Relaxed structures from a DFT study of interstitial H near the interface of SiO2 on Si(111)

They can include metastable forms and reference structures, such as a clean host or a free molecule. Learned potentials proposed many of the starting structures, and made any amorphous part.

A periodic cell (H7O85Si182, charge -1), relaxed in r2SCAN:
274
Lattice="11.5491 0 0 0 13.3358 0 -0.2515 0.7446 30.4363" pbc="T T T"
Si 7.606 0.199 0.64
Si 9.531 3.62 0.556
Si 11.432 0.283 0.686
Si 1.948 3.45 0.728
Si 0.024 6.891 0.722
Si 3.747 6.933 0.737
Si 1.847 10.276 0.709
Si 5.603 10.333 0.688
Si 9.581 10.261 0.663
Si 3.775 0.39 0.768
Si 5.653 3.598 0.803
Si 7.608 6.85 0.84
Si 7.586 9.164 1.342
Si 7.627 2.463 1.378
Si 11.452 2.508 1.432
Si 1.845 12.523 1.424
Si 1.89 5.715 1.483
Si 9.601 5.802 1.478
Si 11.486 9.128 1.467
Si 3.746 9.154 1.516
Si 5.667 12.524 1.499
Si 9.536 12.472 1.474
Si 5.65 5.814 1.577
Si 3.805 2.497 1.751
Si 7.615 9.155 3.748
Si 7.625 2.469 3.77
Si 11.474 2.488 3.812
Si 1.869 5.769 3.849
Si 9.581 5.798 3.835
Si 11.471 9.129 3.818
Si 1.848 12.509 3.801
Si 9.547 12.479 3.831
Si 5.675 5.816 3.91
Si 3.769 9.154 3.863
Si 5.688 12.499 3.855
Si 3.766 2.472 4.043
Si 9.543 1.383 4.587
Si 7.633 4.692 4.594
Si 11.483 4.689 4.646
Si 1.845 8.012 4.607
Si 9.529 8.034 4.592
Si 5.706 8.056 4.626
Si 3.755 11.387 4.63
Si 7.615 11.36 4.599
Si 11.488 11.358 4.577
Si 1.805 1.355 4.701
Si 5.726 1.366 4.676
Si 3.771 4.707 4.729
Si 9.508 1.415 6.936
Si -0.044 11.316 6.921
Si 5.7 1.337 7.024
Si -0.051 4.704 6.997
Si 7.624 4.705 6.959
Si 1.86 8.018 6.966
Si 9.533 8.042 6.968
Si 5.707 8.059 6.985
Si 3.776 11.393 6.994
Si 7.643 11.366 6.963
Si 1.689 1.292 7.071
Si 3.766 4.697 7.058
Si 9.551 3.615 7.739
Si 11.473 6.933 7.749
Si 1.863 10.238 7.737
Si 7.639 0.246 7.765
Si 3.72 0.286 7.769
Si 1.841 3.543 7.775
Si 5.715 3.577 7.758
Si 3.785 6.929 7.77
Si 7.616 6.923 7.761
Si 5.71 10.28 7.759
Si 9.569 10.272 7.757
Si 11.176 13.418 7.894
H 9.814 12.594 8.441
Si 3.79 0.264 10.139
Si 1.862 3.6 10.123
Si 5.737 3.594 10.105
Si 9.562 3.597 10.095
Si -0.053 6.937 10.112
Si 3.791 6.941 10.12
Si 7.631 6.934 10.132
Si 1.837 10.25 10.099
Si 5.719 10.278 10.123
Si 9.57 10.275 10.124
Si 7.651 13.581 10.117
Si -0.066 0.261 10.209
Si -0.069 2.499 10.904
Si 3.803 2.512 10.886
Si 7.653 2.464 10.886
Si 1.873 5.82 10.907
Si 5.7 5.807 10.908
Si 9.571 5.825 10.879
Si -0.082 9.143 10.942
Si 3.777 9.167 10.875
Si 7.648 9.167 10.913
Si 1.864 12.464 10.9
Si 5.723 12.496 10.93
Si 9.544 12.483 10.964
Si -0.075 2.494 13.244
Si 3.824 2.539 13.235
Si 7.674 2.463 13.236
Si 9.591 5.833 13.229
Si 3.773 9.158 13.22
Si 1.845 12.439 13.243
Si 1.885 5.818 13.273
Si 5.697 5.797 13.271
Si -0.088 9.136 13.322
Si 7.647 9.172 13.279
Si 5.716 12.485 13.3
Si 9.504 12.482 13.34
Si 1.892 1.369 13.851
Si 7.673 4.697 13.938
Si 5.726 1.403 14.022
Si -0.047 4.709 14.036
Si 5.704 8.046 13.955
Si 3.779 11.358 14.041
Si 9.579 1.384 14.124
Si 1.876 8.037 14.056
Si 9.52 8.015 14.128
Si -0.115 11.373 14.076
Si 3.776 4.727 14.184
Si 7.596 11.356 14.204
Si 1.935 1.349 16.136
Si 7.704 4.664 16.254
Si 5.698 8.046 16.274
Si 5.724 1.415 16.365
Si -0.011 4.721 16.384
Si 1.892 8.041 16.414
Si 3.751 11.345 16.388
Si 11.385 11.363 16.436
Si 9.612 1.411 16.518
Si 9.483 7.95 16.526
Si 3.781 4.734 16.635
Si 7.555 11.333 16.629
Si 3.808 13.589 17.042
Si 1.776 10.278 17.112
Si 0.073 13.623 17.078
Si 1.821 3.456 17.162
Si 5.811 3.642 17.161
Si 9.625 3.682 17.248
Si 7.456 6.795 17.164
Si -0.034 6.937 17.179
Si 7.614 13.649 17.183
Si 3.858 7.051 17.317
Si 5.564 10.157 17.296
Si 9.501 10.164 17.318
H 3.766 13.627 18.523
O 0.543 0.457 18.665
O 1.529 3.003 18.745
O 6.925 6.474 18.724
O 1.659 10.312 18.749
O 7.423 0.545 18.813
O 6.158 3.872 18.773
O 9.739 3.912 18.893
O 4.137 7.438 18.928
O 5.248 9.849 18.914
O 9.57 9.933 18.97
Si 0.164 6.835 19.507
Si 1.198 1.64 19.558
Si 6.572 5.174 19.654
H 1.2 5.847 19.892
Si 4.539 8.722 19.87
O 10.247 6.292 20.051
O 0.599 8.292 20.136
O 7.987 11.67 20.071
Si 9.528 4.834 20.22
Si 1.618 9.564 20.17
Si 8.034 13.278 20.163
O 2.54 1.098 20.28
Si 8.911 10.381 20.375
O 9.545 13.795 20.362
O 7.934 4.906 20.484
O 3.144 9.186 20.549
O 0.132 1.924 20.735
O 5.313 5.378 20.668
O 7.993 9.246 21.063
O 5.535 8.483 21.151
O 1.122 10.652 21.25
Si 10.644 0.908 21.448
O 10.051 10.745 21.441
O 7.204 13.765 21.426
O 4.776 1.399 21.546
O 10.159 4.18 21.539
Si 3.177 1.471 21.706
Si -0.117 11.305 22.033
O -0.137 12.919 21.955
O 2.727 2.968 22.148
Si 6.713 9.17 22.053
Si 5.191 5.522 22.274
Si 6.037 0.881 22.4
O 1.377 6.8 22.593
O 6.305 10.646 22.587
O 10.018 1.795 22.661
O 6.636 6.114 22.671
O 3.935 6.45 22.747
Si 10.443 3.358 22.884
O 2.663 13.779 22.858
H 0.592 7.208 22.964
O 5.121 4.115 23.071
O 0.435 3.431 23.273
O 5.568 12.999 23.325
O 6.623 2.024 23.364
Si 2.002 3.392 23.541
O 7.094 8.426 23.463
Si 2.555 6.344 23.612
O -0.008 10.857 23.569
Si 6.04 11.573 23.881
Si 7.015 6.906 24.012
Si 5.999 3.282 24.137
O 9.698 4.034 24.133
O 2.467 4.812 24.09
Si 2.28 0.707 24.419
O 8.417 6.346 24.631
O 2.364 2.297 24.674
O 0.757 13.607 24.677
O 7.222 4.076 24.798
O 4.823 11.042 24.795
O 7.341 11.747 24.844
O 2.3 10.877 24.939
H 9.868 13.07 24.861
O 5.782 6.619 25.048
O 2.381 7.166 25.006
Si 0.717 10.589 24.975
Si 8.64 4.781 25.067
O 0.575 9.027 25.302
O 5.034 2.837 25.351
O 3.313 13.241 25.368
Si 3.55 11.653 25.584
Si 11.11 13.067 25.63
Si 1.473 7.943 26.094
O 0.026 11.562 26.066
Si 7.546 11.977 26.439
O 9.082 4.672 26.616
Si 5.723 6.263 26.636
O 7.526 13.547 26.819
Si 5.083 3.241 26.919
O 0.346 7.125 26.949
O 8.947 11.295 26.883
O 10.928 13.99 26.93
O 5.79 4.698 27.022
O 7.035 7.022 27.15
O 2.474 8.601 27.186
O 6.367 11.258 27.248
O 3.763 11.425 27.172
O 4.352 6.792 27.273
O 3.619 3.306 27.568
O 5.908 2.114 27.717
O 8.472 2.425 27.79
O 10.925 3.166 27.796
O 10.634 9.368 27.79
Si 7.303 1.348 27.95
O 1.552 1.767 27.909
Si 9.41 3.723 27.891
Si -0.048 1.668 28.037
Si 3.761 8.083 28.024
O 4.908 9.216 28.019
Si 5.027 10.825 27.999
O 9.466 7.048 28.077
Si 10.909 7.778 28.068
Si 9.313 10.271 28.082
O 8.069 9.236 28.233
Si 7.968 7.623 28.288
Si 2.68 2.628 28.685
O 9.207 4.445 29.327
O 9.466 11.11 29.448
O 7.324 14.053 29.432
O 11.065 1.082 29.474
O 0.018 7.59 29.521
O 3.371 7.691 29.526
O 5.076 11.35 29.512
O 3.513 1.573 29.599
O 1.979 3.81 29.564
O 7.272 7.217 29.669
H 1.62 10.973 29.652
H 5.228 4.371 29.758

A periodic cell (H7O85Si182, charge -1), relaxed in r2SCAN:
274
Lattice="11.5491 0 0 0 13.3358 0 -0.2515 0.7446 30.4363" pbc="T T T"
Si 7.612 0.201 0.643
Si 9.539 3.622 0.557
Si 11.436 0.284 0.687
Si 1.96 3.453 0.732
Si 0.029 6.897 0.731
Si 3.752 6.933 0.739
Si 1.851 10.276 0.712
Si 5.606 10.336 0.688
Si 9.585 10.262 0.664
Si 3.779 0.39 0.77
Si 5.668 3.597 0.803
Si 7.612 6.847 0.835
Si 7.589 9.16 1.332
Si 7.64 2.463 1.387
Si 11.464 2.511 1.427
Si 1.848 12.522 1.427
Si 1.895 5.717 1.488
Si 9.606 5.803 1.478
Si 11.489 9.136 1.481
Si 3.751 9.155 1.517
Si 5.67 12.527 1.5
Si 9.54 12.473 1.477
Si 5.656 5.812 1.576
Si 3.821 2.498 1.75
Si 7.618 9.149 3.734
Si 7.636 2.467 3.779
Si 11.486 2.492 3.804
Si 9.585 5.799 3.835
Si 11.474 9.14 3.834
Si 1.846 12.501 3.805
Si 9.542 12.481 3.834
Si 1.876 5.771 3.853
Si 5.683 5.816 3.909
Si 3.773 9.154 3.864
Si 5.687 12.508 3.855
Si 3.812 2.474 4.044
Si 9.561 1.386 4.587
Si 7.64 4.692 4.598
Si 11.49 4.691 4.645
Si 1.848 8.015 4.611
Si 9.533 8.035 4.592
Si 5.71 8.055 4.625
Si 7.605 11.349 4.579
Si 3.759 11.386 4.631
Si 11.476 11.372 4.604
Si 1.837 1.364 4.661
Si 5.757 1.359 4.719
Si 3.78 4.708 4.729
Si 9.595 1.421 6.935
Si 7.598 11.3 6.929
Si 1.856 1.344 7.023
Si -0.048 4.707 6.996
Si 7.628 4.704 6.962
Si 1.857 8.034 6.969
Si 5.702 8.042 6.986
Si 9.549 8.039 6.968
Si 3.757 11.391 6.995
Si 11.457 11.379 6.962
Si 5.87 1.28 7.072
Si 3.794 4.691 7.058
Si 9.558 3.618 7.742
Si 1.826 10.262 7.743
Si 3.832 0.282 7.769
Si 11.451 0.254 7.777
Si 5.735 3.543 7.752
Si 1.857 3.573 7.782
Si 3.779 6.925 7.771
Si 7.623 6.924 7.762
Si 11.481 6.932 7.75
Si 5.673 10.256 7.758
Si 9.536 10.266 7.756
Si 7.911 13.422 7.878
H 9.289 12.621 8.427
Si 11.433 0.248 10.134
Si 3.767 0.263 10.14
Si 1.849 3.593 10.132
Si 5.725 3.601 10.099
Si 9.547 3.597 10.098
Si -0.065 6.939 10.114
Si 3.778 6.939 10.12
Si 7.62 6.934 10.132
Si 1.82 10.251 10.102
Si 5.7 10.277 10.124
Si 9.541 10.276 10.123
Si 7.598 0.258 10.189
Si 3.797 2.511 10.887
Si 7.63 2.48 10.905
Si 11.458 2.481 10.888
Si 1.859 5.818 10.909
Si 5.687 5.808 10.907
Si 9.56 5.824 10.88
Si 11.446 9.147 10.94
Si 3.759 9.165 10.877
Si 7.628 9.164 10.916
Si 1.823 12.47 10.88
Si 5.681 12.489 10.954
Si 9.509 12.484 10.961
Si -0.086 2.484 13.233
Si 3.815 2.538 13.236
Si 7.664 2.47 13.249
Si 9.581 5.833 13.23
Si 3.758 9.156 13.221
Si 1.826 12.443 13.23
Si 1.874 5.816 13.274
Si 5.687 5.798 13.272
Si -0.101 9.137 13.322
Si 7.633 9.17 13.282
Si 5.697 12.479 13.316
Si 9.506 12.481 13.339
Si 1.883 1.369 13.85
Si 7.663 4.702 13.948
Si 5.715 1.402 14.026
Si -0.059 4.702 14.027
Si 5.69 8.045 13.956
Si 3.757 11.356 14.042
Si 9.57 1.382 14.124
Si 1.861 8.035 14.057
Si 9.508 8.015 14.13
Si 11.428 11.372 14.082
Si 3.766 4.726 14.183
Si 7.589 11.355 14.201
Si 1.925 1.346 16.135
Si 7.694 4.666 16.261
Si 5.687 8.044 16.276
Si 5.713 1.413 16.369
Si -0.023 4.714 16.378
Si 1.879 8.039 16.415
Si 3.732 11.343 16.389
Si 11.376 11.362 16.44
Si 9.603 1.408 16.518
Si 9.472 7.949 16.529
Si 3.77 4.733 16.634
Si 7.545 11.331 16.627
Si 3.795 13.586 17.043
Si 1.763 10.275 17.118
Si 0.064 13.622 17.08
Si 1.811 3.454 17.16
Si 5.8 3.642 17.162
Si 9.614 3.678 17.249
Si 7.446 6.796 17.171
Si -0.045 6.931 17.177
Si 7.604 13.647 17.184
Si 3.847 7.049 17.318
Si 5.551 10.156 17.293
Si 9.492 10.163 17.319
H 3.752 13.623 18.523
O 0.538 0.456 18.666
O 1.52 3.002 18.744
O 6.915 6.476 18.731
O 7.42 0.543 18.813
O 6.144 3.873 18.774
O 1.648 10.309 18.755
O 9.733 3.906 18.894
O 4.128 7.435 18.929
O 5.235 9.848 18.912
O 9.566 9.935 18.971
Si 0.153 6.828 19.506
Si 1.194 1.639 19.558
Si 6.562 5.173 19.657
H 1.187 5.84 19.895
Si 4.53 8.72 19.87
O 10.236 6.287 20.05
O 0.59 8.285 20.135
O 7.98 11.669 20.073
Si 9.519 4.828 20.22
Si 1.609 9.557 20.174
Si 8.031 13.276 20.163
O 2.537 1.1 20.279
Si 8.905 10.38 20.376
O 9.542 13.79 20.361
O 7.925 4.899 20.483
O 3.135 9.18 20.552
O 0.128 1.92 20.737
O 5.304 5.377 20.672
O 7.987 9.242 21.061
O 5.529 8.485 21.15
O 1.113 10.642 21.257
Si 10.641 0.903 21.449
O 10.043 10.743 21.446
O 7.203 13.767 21.427
O 4.775 1.399 21.545
O 10.151 4.176 21.539
Si 3.176 1.472 21.704
Si -0.124 11.301 22.038
O -0.14 12.914 21.956
O 2.728 2.969 22.146
Si 6.708 9.169 22.052
Si 5.187 5.522 22.278
Si 6.035 0.882 22.4
O 1.378 6.81 22.596
O 6.304 10.645 22.588
O 10.014 1.79 22.661
O 6.635 6.112 22.671
O 3.934 6.451 22.753
Si 10.44 3.353 22.883
O 2.661 13.78 22.857
H 0.59 7.212 22.966
O 5.118 4.116 23.076
O 0.433 3.425 23.268
O 5.567 12.999 23.324
O 6.62 2.024 23.365
Si 2 3.392 23.538
O 7.091 8.424 23.462
Si 2.553 6.347 23.615
O -0.015 10.854 23.575
Si 6.039 11.573 23.882
Si 7.016 6.904 24.011
Si 5.999 3.281 24.139
O 9.7 4.03 24.135
O 2.459 4.814 24.088
Si 2.28 0.708 24.418
O 8.419 6.345 24.627
O 2.365 2.298 24.672
O 0.757 13.608 24.677
O 7.223 4.075 24.798
O 4.822 11.042 24.796
O 7.34 11.748 24.845
O 2.299 10.878 24.938
H 9.869 13.07 24.864
O 5.785 6.617 25.049
O 2.383 7.165 25.011
Si 0.716 10.589 24.978
Si 8.642 4.78 25.067
O 0.577 9.027 25.307
O 5.037 2.837 25.356
O 3.313 13.242 25.367
Si 3.549 11.653 25.583
Si 11.111 13.068 25.632
Si 1.476 7.944 26.1
O 0.028 11.564 26.07
Si 7.546 11.978 26.441
O 9.083 4.674 26.617
Si 5.729 6.264 26.637
O 7.527 13.547 26.821
Si 5.088 3.243 26.923
O 8.947 11.294 26.885
O 10.931 13.993 26.931
O 5.797 4.7 27.024
O 0.354 7.127 26.959
O 7.042 7.026 27.146
O 2.48 8.604 27.188
O 6.367 11.258 27.25
O 3.763 11.425 27.172
O 4.36 6.795 27.276
O 3.625 3.309 27.572
O 5.912 2.117 27.723
O 8.477 2.425 27.789
O 10.928 3.169 27.797
O 10.637 9.37 27.788
O 1.555 1.773 27.909
Si 9.412 3.724 27.891
Si 7.308 1.348 27.952
Si -0.045 1.671 28.037
Si 3.766 8.084 28.028
O 4.91 9.219 28.027
Si 5.026 10.828 28.001
O 9.473 7.049 28.081
Si 10.914 7.782 28.075
Si 9.316 10.272 28.085
O 8.073 9.235 28.241
Si 7.974 7.622 28.288
Si 2.684 2.63 28.687
O 9.21 4.445 29.328
O 7.33 0.72 29.435
O 9.474 11.112 29.449
O 11.07 1.083 29.475
O 0.02 7.605 29.53
O 3.373 7.688 29.528
O 5.075 11.358 29.512
O 3.512 1.57 29.6
O 1.989 3.815 29.567
O 7.275 7.207 29.665
H 1.618 10.971 29.655
H 5.249 4.366 29.757

A periodic cell (H7O85Si182, net moment 1 μB), relaxed in r2SCAN:
274
Lattice="11.5491 0 0 0 13.3358 0 -0.2515 0.7446 30.4363" pbc="T T T"
Si 9.54 3.624 0.549
Si 7.611 0.198 0.633
Si 11.436 0.282 0.679
Si 1.956 3.45 0.724
Si 0.03 6.894 0.72
Si 3.753 6.931 0.73
Si 1.854 10.272 0.703
Si 5.607 10.332 0.68
Si 9.587 10.26 0.656
Si 3.78 0.387 0.763
Si 5.672 3.6 0.794
Si 7.615 6.85 0.835
Si 7.59 9.165 1.335
Si 7.642 2.462 1.373
Si 11.458 2.508 1.424
Si 1.848 12.518 1.416
Si 1.896 5.714 1.476
Si 9.608 5.804 1.474
Si 11.491 9.132 1.467
Si 3.752 9.152 1.51
Si 5.673 12.522 1.493
Si 9.541 12.47 1.463
Si 5.659 5.813 1.571
Si 3.822 2.499 1.733
Si 7.619 9.155 3.74
Si 7.643 2.47 3.764
Si 11.472 2.493 3.803
Si 1.876 5.769 3.841
Si 9.588 5.799 3.83
Si 11.478 9.134 3.819
Si 1.85 12.495 3.794
Si 5.693 12.496 3.848
Si 9.547 12.478 3.817
Si 5.688 5.817 3.904
Si 3.775 9.149 3.855
Si 3.8 2.486 4.024
Si 1.83 1.363 4.636
Si 9.55 1.37 4.59
Si 7.644 4.691 4.593
Si 11.491 4.691 4.64
Si 1.851 8.011 4.602
Si 9.535 8.038 4.585
Si 5.713 8.055 4.621
Si 3.762 11.381 4.622
Si 7.621 11.36 4.593
Si 11.477 11.364 4.586
Si 5.747 1.363 4.667
Si 3.782 4.715 4.72
Si 11.483 11.347 6.944
Si 1.861 1.359 6.993
Si 5.748 1.356 7.015
Si 9.57 1.358 6.951
Si -0.058 4.698 6.99
Si 3.79 4.705 7.048
Si 7.654 4.695 6.958
Si 1.86 8.018 6.959
Si 5.717 8.047 6.98
Si 9.549 8.036 6.961
Si 3.774 11.374 6.985
Si 7.632 11.357 6.958
Si -0.061 0.226 7.721
Si 1.844 10.239 7.743
Si 7.662 0.231 7.777
Si 3.794 0.26 7.78
Si 1.854 3.584 7.788
Si 5.736 3.588 7.766
Si 9.568 3.579 7.759
Si 3.787 6.936 7.774
Si 7.63 6.92 7.767
Si 11.48 6.928 7.755
Si 5.704 10.266 7.768
Si 9.554 10.256 7.762
H 9.981 1.07 9.534
Si 3.754 0.268 10.148
Si 11.312 0.319 10.092
Si 1.879 3.605 10.137
Si 5.749 3.589 10.112
Si 9.57 3.615 10.115
Si -0.059 6.933 10.117
Si 3.782 6.94 10.122
Si 7.618 6.934 10.137
Si 9.549 10.24 10.135
Si 1.816 10.254 10.1
Si 5.696 10.275 10.128
Si 7.624 13.561 10.136
Si -0.061 2.535 10.924
Si 3.814 2.513 10.896
Si 7.668 2.458 10.895
Si 1.868 5.824 10.918
Si 5.691 5.804 10.917
Si 9.558 5.839 10.889
Si -0.088 9.134 10.95
Si 3.759 9.168 10.883
Si 7.617 9.159 10.923
Si 1.805 12.475 10.876
Si 5.683 12.484 10.938
Si 9.486 12.424 11.007
Si 3.819 2.539 13.244
Si 7.664 2.46 13.243
Si 9.581 5.833 13.237
Si 3.758 9.156 13.224
Si 1.812 12.45 13.225
Si -0.075 2.49 13.259
Si 1.879 5.815 13.282
Si 5.688 5.795 13.278
Si -0.101 9.129 13.33
Si 7.634 9.167 13.289
Si 5.697 12.484 13.306
Si 9.493 12.472 13.371
Si 1.889 1.37 13.861
Si 7.664 4.695 13.943
Si 5.716 1.4 14.031
Si -0.056 4.71 14.041
Si 5.689 8.044 13.96
Si 3.753 11.361 14.028
Si 9.571 1.384 14.13
Si 1.864 8.034 14.064
Si 9.507 8.011 14.139
Si 11.427 11.365 14.087
Si 3.769 4.726 14.194
Si 7.573 11.348 14.215
Si 1.929 1.344 16.145
Si 7.694 4.659 16.258
Si 5.688 8.043 16.279
Si 5.713 1.411 16.374
Si -0.021 4.718 16.388
Si 1.88 8.038 16.42
Si 3.732 11.345 16.379
Si 11.374 11.361 16.445
Si 9.603 1.408 16.525
Si 9.473 7.946 16.535
Si 3.772 4.732 16.644
Si 7.541 11.331 16.64
Si 3.799 13.582 17.048
Si 1.765 10.275 17.115
Si 0.066 13.622 17.084
Si 1.811 3.454 17.166
Si 5.802 3.64 17.166
Si 7.446 6.791 17.168
Si -0.043 6.934 17.185
Si 7.604 13.648 17.19
Si 9.616 3.68 17.253
Si 3.848 7.049 17.323
Si 5.546 10.155 17.294
Si 9.489 10.159 17.324
H 3.758 13.61 18.529
O 0.538 0.456 18.666
O 1.517 3.001 18.745
O 6.915 6.47 18.723
O 1.657 10.31 18.749
O 7.417 0.549 18.815
O 6.151 3.869 18.774
O 9.732 3.911 18.893
O 4.128 7.438 18.929
O 5.223 9.852 18.907
O 9.567 9.927 18.971
Si 0.156 6.834 19.516
Si 1.192 1.639 19.564
Si 6.563 5.171 19.66
H 1.194 5.848 19.897
Si 4.526 8.724 19.874
O 10.237 6.291 20.049
O 0.587 8.295 20.134
O 7.985 11.669 20.054
Si 9.521 4.832 20.224
Si 1.608 9.566 20.174
Si 8.029 13.275 20.165
O 2.537 1.099 20.278
Si 8.905 10.381 20.376
O 9.538 13.796 20.361
O 7.928 4.903 20.484
O 3.131 9.182 20.554
O 0.123 1.922 20.737
O 5.304 5.376 20.668
O 5.529 8.488 21.147
O 7.985 9.246 21.059
O 1.111 10.658 21.247
O 10.042 10.748 21.442
O 7.197 13.75 21.43
Si 10.635 0.908 21.453
O 4.774 1.395 21.542
O 10.157 4.18 21.539
Si 3.176 1.47 21.706
Si -0.126 11.307 22.037
O -0.147 12.92 21.96
O 2.727 2.967 22.145
Si 6.705 9.174 22.052
Si 5.184 5.523 22.276
Si 6.032 0.879 22.401
O 1.371 6.807 22.593
O 6.3 10.651 22.584
O 10.008 1.797 22.662
O 6.631 6.117 22.668
O 3.929 6.452 22.745
Si 10.441 3.358 22.886
O 2.659 13.778 22.856
H 0.583 7.205 22.968
O 5.116 4.117 23.073
O 0.434 3.423 23.27
O 5.561 13.003 23.333
O 6.623 2.026 23.356
Si 2.001 3.391 23.538
O 7.087 8.428 23.461
Si 2.549 6.346 23.61
O -0.013 10.853 23.57
Si 6.035 11.575 23.882
Si 7.012 6.908 24.009
Si 5.999 3.281 24.133
O 9.701 4.04 24.134
O 2.46 4.814 24.086
Si 2.278 0.708 24.418
O 8.414 6.349 24.628
O 2.366 2.298 24.672
O 0.753 13.611 24.677
O 7.222 4.076 24.795
O 4.821 11.04 24.798
O 7.338 11.746 24.843
O 2.297 10.874 24.939
H 9.864 13.07 24.859
O 5.781 6.62 25.047
O 2.381 7.167 25.006
Si 0.714 10.588 24.975
Si 8.639 4.784 25.063
O 0.571 9.026 25.306
O 5.038 2.833 25.351
O 3.308 13.24 25.368
Si 3.546 11.652 25.582
Si 11.107 13.067 25.626
Si 1.474 7.943 26.093
O 0.024 11.563 26.066
Si 7.546 11.979 26.436
O 9.079 4.674 26.616
Si 5.725 6.262 26.633
O 7.53 13.548 26.816
Si 5.087 3.24 26.915
O 8.947 11.295 26.882
O 10.923 13.989 26.929
O 5.793 4.698 27.022
O 0.352 7.123 26.954
O 7.036 7.022 27.15
O 2.475 8.602 27.186
O 3.761 11.424 27.172
O 4.356 6.791 27.274
O 6.369 11.263 27.252
O 3.624 3.306 27.569
O 5.911 2.117 27.721
O 8.476 2.426 27.802
O 10.928 3.168 27.795
O 10.636 9.369 27.789
Si 7.306 1.349 27.945
O 1.552 1.765 27.906
Si 9.413 3.725 27.886
Si -0.048 1.669 28.029
Si 3.764 8.084 28.02
O 4.909 9.217 28.026
Si 5.026 10.827 27.994
O 9.47 7.048 28.081
Si 10.912 7.779 28.066
Si 9.314 10.271 28.077
O 8.071 9.236 28.239
Si 7.971 7.623 28.284
Si 2.682 2.624 28.678
O 9.216 4.45 29.325
O 9.473 11.11 29.445
O 7.324 14.05 29.43
O 11.069 1.084 29.472
O 0.019 7.599 29.524
O 3.373 7.689 29.524
O 5.074 11.354 29.511
O 3.511 1.567 29.597
O 1.984 3.805 29.565
H 1.623 10.969 29.646
H 5.253 4.372 29.749
O 7.278 7.215 29.669
